Relaxed surfaces of ZrNb2C3 (Immm)

Miller indices refer to the conventional cell with roughly a = 3.2 Å, b = 4.6 Å, c = 9.7 Å. A slab's termination, or an adsorbate's site, needn't be the most stable one. Unless it was free, the lattice is the bulk crystal's, which may come from another functional.

A (103) slab (15 C, 10 Nb and 5 Zr atoms), relaxed in r2SCAN:
30
Lattice="4.5557 0 0 -2.2778 6.8252 0 0 0 24.1619" pbc="T T F"
C 0 2.288 7.529
Zr 2.278 2.281 7.544
C 0 6.77 7.508
C 2.278 4.586 7.551
Nb 0 4.554 7.696
Nb 2.278 6.798 7.712
Nb 0 2.269 9.828
C 2.278 2.311 9.78
C 0 4.52 9.759
C 2.278 6.82 9.789
Zr 2.278 0.03 9.857
Nb 2.278 4.524 9.851
Nb 0 0.01 12.02
C 0 2.248 12.049
C 2.278 0.027 12.113
Nb 2.278 2.266 12.142
Zr 0 4.55 12.081
C 2.278 4.55 12.081
Nb 2.278 0.007 14.334
Zr 0 2.246 14.305
Nb 2.278 4.577 14.311
C 2.278 2.281 14.373
C 0 4.581 14.403
C 2.278 6.79 14.382
Nb 2.278 2.303 16.45
Nb 0 4.547 16.466
C 2.278 4.515 16.611
C 0 6.813 16.633
Zr 2.278 6.82 16.618
C 0 2.331 16.654

A (010) slab (15 C, 10 Nb and 5 Zr atoms), relaxed in r2SCAN:
30
Lattice="3.2174 0 0 0 9.6525 0 0 0 24.1114" pbc="T T F"
Zr 0 0 7.52
C 1.609 1.682 7.505
C 1.609 4.826 7.484
C 1.609 7.97 7.505
Nb 0 3.242 7.682
Nb 0 6.411 7.682
C 0 0 9.72
Nb 1.609 1.564 9.811
C 0 3.174 9.761
Zr 1.609 4.826 9.831
C 0 6.478 9.761
Nb 1.609 8.089 9.811
Zr 0 0 12.056
C 1.609 1.649 12.056
Nb 0 3.223 12.056
C 1.609 4.826 12.056
Nb 0 6.429 12.056
C 1.609 8.003 12.056
Nb 1.609 1.564 14.301
Zr 1.609 4.826 14.28
Nb 1.609 8.089 14.301
C 0 0 14.392
C 0 3.174 14.35
C 0 6.478 14.35
Nb 0 3.242 16.429
Nb 0 6.411 16.429
Zr 0 0 16.592
C 1.609 1.682 16.606
C 1.609 4.826 16.627
C 1.609 7.97 16.606
